Relaxed structures: R3m Sb2TeSe2(0001) on F-43m GaAs(111)A

4 cells of Sb2TeSe2(0001) on 4 of GaAs(111)A, with [11-20] along [10-1]; the film is strained by −2.9% and −2.9% in the plane and +3.5% along its normal. The learned potential PET-MAD placed the film on the substrate, for up to three pairs of terminations. DFT then relaxed up to 6 Å on each side of the interface, with the rest of the substrate held and the rest of the film rigid, and the same atoms of each slab alone.

The interface (28 As, 28 Ga, 24 Sb, 24 Se and 12 Te atoms), relaxed in r2SCAN+rVV10:
116
Lattice="7.9899 0 0 3.9949 6.9194 0 0 0 67.2" pbc="T T F"
Ga 7.988 0.003 7.662
As 3.997 2.302 8.528
As 5.909 5.815 8.942
As 10.079 5.814 8.948
As 7.989 2.205 8.953
Ga 3.997 0.145 9.61
Ga 2.13 3.381 9.604
Ga 5.86 3.387 9.609
Ga 4.004 6.919 10.17
As 5.996 3.461 12.138
As 9.984 3.462 12.135
As 7.991 6.913 12.137
As 3.994 6.918 12.473
Ga 1.998 1.153 13.026
Ga 5.992 1.153 13.026
Ga 3.995 4.613 13.026
Ga 7.99 4.613 13.026
As 1.998 1.153 15.473
As 5.992 1.153 15.473
As 3.995 4.613 15.473
As 7.99 4.613 15.473
Ga 3.995 2.307 16.288
Ga 7.99 2.307 16.288
Ga 5.992 5.766 16.288
Ga 9.987 5.766 16.288
As 3.995 2.307 18.735
As 7.99 2.307 18.735
As 5.992 5.766 18.735
As 9.987 5.766 18.735
Ga 0 0 19.55
Ga 3.995 0 19.55
Ga 1.998 3.46 19.55
Ga 5.992 3.46 19.55
As 0 0 21.996
As 3.995 0 21.996
As 1.998 3.46 21.996
As 5.992 3.46 21.996
Ga 1.998 1.153 22.812
Ga 5.992 1.153 22.812
Ga 3.995 4.613 22.812
Ga 7.99 4.613 22.812
As 1.987 1.147 25.253
As 6.003 1.152 25.251
As 4 4.622 25.251
As 8 4.619 25.274
Ga 3.993 2.305 26.027
Ga 7.99 2.306 26.116
Ga 5.992 5.766 26.116
Ga 10.004 5.776 26.123
As 3.976 2.294 28.51
As 7.976 2.029 28.591
As 5.747 5.889 28.592
As 10.277 5.932 28.599
Ga 6.115 3.528 28.76
Ga 9.837 3.559 28.76
Ga 8.001 6.738 28.759
Te 4.011 0.002 31.83
Te 2.019 3.451 31.831
Te 6.002 3.451 31.834
Te 4.009 6.914 31.78
Sb 7.997 2.27 33.636
Sb 5.976 5.769 33.634
Sb 10.012 5.766 33.632
Sb 4 2.295 33.687
Se 2.002 1.142 35.531
Se 5.999 1.142 35.533
Se 4.001 4.603 35.532
Se 7.993 4.601 35.58
Sb 1.995 3.444 37.426
Sb 5.99 3.444 37.426
Sb 3.993 6.903 37.426
Sb 7.988 6.903 37.426
Se 3.992 2.291 38.994
Se 7.987 2.291 38.994
Se 5.989 5.751 38.994
Se 9.984 5.751 38.994
Te 1.995 1.138 42.088
Te 5.99 1.138 42.088
Te 3.993 4.598 42.088
Te 7.987 4.598 42.088
Sb 1.996 3.445 43.912
Sb 5.991 3.445 43.912
Sb 3.993 6.904 43.912
Sb 7.988 6.904 43.912
Se 3.992 2.29 45.832
Se 7.987 2.29 45.832
Se 5.99 5.75 45.832
Se 9.985 5.75 45.832
Sb 1.995 1.137 47.694
Sb 5.99 1.137 47.694
Sb 3.993 4.597 47.694
Sb 7.988 4.597 47.694
Se 1.994 3.444 49.261
Se 5.989 3.444 49.261
Se 3.992 6.904 49.261
Se 7.987 6.904 49.261
Te 3.993 2.291 52.355
Te 7.987 2.291 52.355
Te 5.99 5.751 52.355
Te 9.985 5.751 52.355
Sb 1.996 1.138 54.18
Sb 5.991 1.138 54.18
Sb 3.993 4.598 54.18
Sb 7.988 4.598 54.18
Se 2 3.446 56.092
Se 5.995 3.446 56.092
Se 3.997 6.906 56.092
Se 7.992 6.906 56.092
Sb 3.995 2.291 57.973
Sb 7.991 2.291 57.973
Sb 5.993 5.751 57.973
Sb 9.988 5.751 57.973
Se 1.999 1.138 59.53
Se 5.994 1.138 59.53
Se 3.997 4.598 59.53
Se 7.992 4.598 59.53

The strained slab of R3m Sb2TeSe2(0001) alone (24 Sb, 24 Se and 12 Te atoms), relaxed in r2SCAN+rVV10:
60
Lattice="7.9899 0 0 3.9949 6.9194 0 0 0 40.96" pbc="T T F"
Te 2.001 3.447 6.64
Te 5.996 3.447 6.64
Te 3.998 6.906 6.64
Te 7.993 6.906 6.64
Sb 3.986 2.287 8.458
Sb 7.982 2.287 8.457
Sb 5.984 5.747 8.458
Sb 9.979 5.746 8.458
Se 1.997 1.137 10.349
Se 5.992 1.137 10.349
Se 3.994 4.596 10.349
Se 7.989 4.596 10.348
Sb 1.99 3.437 12.229
Sb 5.984 3.437 12.229
Sb 3.987 6.897 12.229
Sb 7.982 6.897 12.229
Se 3.986 2.284 13.797
Se 7.981 2.284 13.797
Se 5.984 5.744 13.797
Se 9.979 5.744 13.797
Te 1.989 1.132 16.892
Te 5.984 1.132 16.892
Te 3.987 4.591 16.892
Te 7.982 4.591 16.892
Sb 1.99 3.438 18.716
Sb 5.985 3.438 18.716
Sb 3.987 6.898 18.716
Sb 7.982 6.898 18.716
Se 3.987 2.284 20.636
Se 7.982 2.284 20.636
Se 5.984 5.744 20.636
Se 9.979 5.744 20.636
Sb 1.99 1.131 22.497
Sb 5.984 1.131 22.497
Sb 3.987 4.59 22.497
Sb 7.982 4.59 22.497
Se 1.989 3.438 24.065
Se 5.984 3.438 24.065
Se 3.986 6.897 24.065
Se 7.981 6.897 24.065
Te 3.987 2.285 27.159
Te 7.982 2.285 27.159
Te 5.984 5.745 27.159
Te 9.979 5.745 27.159
Sb 1.99 1.132 28.984
Sb 5.985 1.132 28.984
Sb 3.988 4.591 28.984
Sb 7.982 4.591 28.984
Se 1.994 3.439 30.896
Se 5.989 3.439 30.896
Se 3.991 6.899 30.896
Se 7.986 6.899 30.896
Sb 3.99 2.284 32.777
Sb 7.985 2.284 32.777
Sb 5.987 5.744 32.777
Sb 9.982 5.744 32.777
Se 1.994 1.131 34.334
Se 5.989 1.131 34.334
Se 3.991 4.591 34.334
Se 7.986 4.591 34.334

The interface (28 As, 28 Ga, 24 Sb, 24 Se and 12 Te atoms), relaxed in r2SCAN+rVV10:
116
Lattice="7.9899 0 0 3.9949 6.9194 0 0 0 67.2" pbc="T T F"
As 4.051 2.331 7.258
As 7.944 2.33 7.26
As 5.997 5.704 7.255
Ga 5.997 3.459 8.335
Ga 0.418 0.232 8.356
Ga 3.59 0.231 8.353
Ga 2.004 2.982 8.353
As 5.994 3.458 10.788
As 9.989 3.481 10.763
As 8.008 6.909 10.766
As 11.969 6.908 10.766
Ga 1.998 1.155 11.59
Ga 5.993 1.17 11.586
Ga 4.011 4.605 11.587
Ga 7.975 4.605 11.586
As 1.998 1.153 14.044
As 5.992 1.153 14.044
As 3.995 4.613 14.044
As 7.99 4.613 14.044
Ga 3.995 2.307 14.86
Ga 7.99 2.307 14.86
Ga 5.992 5.766 14.86
Ga 9.987 5.766 14.86
As 3.995 2.307 17.306
As 7.99 2.307 17.306
As 5.992 5.766 17.306
As 9.987 5.766 17.306
Ga 0 0 18.122
Ga 3.995 0 18.122
Ga 1.998 3.46 18.122
Ga 5.992 3.46 18.122
As 0 0 20.568
As 3.995 0 20.568
As 1.998 3.46 20.568
As 5.992 3.46 20.568
Ga 1.998 1.153 21.383
Ga 5.992 1.153 21.383
Ga 3.995 4.613 21.383
Ga 7.99 4.613 21.383
As 1.998 1.153 23.83
As 5.992 1.153 23.83
As 3.995 4.613 23.83
As 7.99 4.613 23.83
Ga 4.009 2.315 24.571
Ga 7.978 2.315 24.586
Ga 5.994 5.751 24.585
Ga 9.989 5.766 24.864
As 3.949 2.273 26.994
As 8.011 2.298 27.019
As 6.001 5.779 27.017
Ga 5.972 3.441 27.281
As 10.006 5.77 27.6
Ga 3.817 0.093 28.148
Ga 0.214 0.116 28.152
Ga 1.997 3.246 28.15
As 2.021 1.155 29.723
Te 6.088 3.418 32.151
Te 2.089 3.463 32.211
Te 4.06 6.862 32.212
Te 8.116 6.857 32.204
Sb 4.081 2.26 33.999
Sb 8.071 2.261 34.009
Sb 6.077 5.714 34.006
Sb 10.074 5.721 34.066
Se 2.085 1.109 35.881
Se 4.095 4.557 35.944
Se 6.075 1.13 35.95
Se 8.06 4.56 35.955
Sb 2.077 3.411 37.802
Sb 6.072 3.411 37.802
Sb 4.074 6.871 37.802
Sb 8.069 6.871 37.802
Se 4.073 2.259 39.37
Se 8.068 2.259 39.37
Se 6.071 5.718 39.37
Se 10.066 5.718 39.37
Te 2.076 1.106 42.464
Te 6.071 1.106 42.464
Te 4.074 4.566 42.464
Te 8.069 4.566 42.464
Sb 2.077 3.412 44.288
Sb 6.072 3.412 44.288
Sb 4.075 6.872 44.288
Sb 8.07 6.872 44.288
Se 4.074 2.258 46.208
Se 8.069 2.258 46.208
Se 6.071 5.718 46.208
Se 10.066 5.718 46.208
Sb 2.077 1.105 48.069
Sb 6.072 1.105 48.069
Sb 4.074 4.565 48.069
Sb 8.069 4.565 48.069
Se 2.076 3.412 49.637
Se 6.071 3.412 49.637
Se 4.073 6.872 49.637
Se 8.068 6.872 49.637
Te 4.074 2.259 52.731
Te 8.069 2.259 52.731
Te 6.071 5.719 52.731
Te 10.066 5.719 52.731
Sb 2.077 1.106 54.556
Sb 6.072 1.106 54.556
Sb 4.075 4.566 54.556
Sb 8.07 4.566 54.556
Se 2.081 3.414 56.468
Se 6.076 3.414 56.468
Se 4.079 6.873 56.468
Se 8.073 6.873 56.468
Sb 4.077 2.259 58.349
Sb 8.072 2.259 58.349
Sb 6.075 5.718 58.349
Sb 10.069 5.718 58.349
Se 2.081 1.106 59.906
Se 6.076 1.106 59.906
Se 4.078 4.565 59.906
Se 8.073 4.565 59.906

The slab of F-43m GaAs(111)A alone (28 As and 28 Ga atoms), relaxed in r2SCAN+rVV10:
56
Lattice="7.9899 0 0 3.9949 6.9194 0 0 0 35.84" pbc="T T F"
As 4.051 2.331 6.705
As 7.944 2.33 6.707
As 5.997 5.704 6.702
Ga 0.418 0.232 7.804
Ga 3.59 0.231 7.801
Ga 2.004 2.982 7.801
Ga 5.997 3.459 7.782
As 5.994 3.458 10.236
As 9.989 3.481 10.211
As 8.008 6.909 10.214
As 11.969 6.908 10.214
Ga 1.998 1.155 11.038
Ga 5.993 1.17 11.034
Ga 4.011 4.605 11.035
Ga 7.975 4.605 11.034
As 1.998 1.153 13.492
As 5.992 1.153 13.492
As 3.995 4.613 13.492
As 7.99 4.613 13.492
Ga 3.995 2.307 14.307
Ga 7.99 2.307 14.307
Ga 5.992 5.766 14.307
Ga 9.987 5.766 14.307
As 3.995 2.307 16.754
As 7.99 2.307 16.754
As 5.992 5.766 16.754
As 9.987 5.766 16.754
Ga 0 0 17.569
Ga 3.995 0 17.569
Ga 1.998 3.46 17.569
Ga 5.992 3.46 17.569
As 0 0 20.016
As 3.995 0 20.016
As 1.998 3.46 20.016
As 5.992 3.46 20.016
Ga 1.998 1.153 20.831
Ga 5.992 1.153 20.831
Ga 3.995 4.613 20.831
Ga 7.99 4.613 20.831
As 1.998 1.153 23.278
As 5.992 1.153 23.278
As 3.995 4.613 23.278
As 7.99 4.613 23.278
Ga 4.01 2.315 24.012
Ga 7.978 2.315 24.025
Ga 5.994 5.751 24.025
Ga 9.987 5.766 24.339
As 3.951 2.282 26.426
As 8.011 2.301 26.447
As 5.997 5.787 26.447
Ga 5.974 3.449 26.671
As 10 5.774 27.067
Ga 0.241 0.14 27.605
Ga 3.779 0.121 27.6
Ga 1.995 3.214 27.601
As 2.012 1.162 29.199
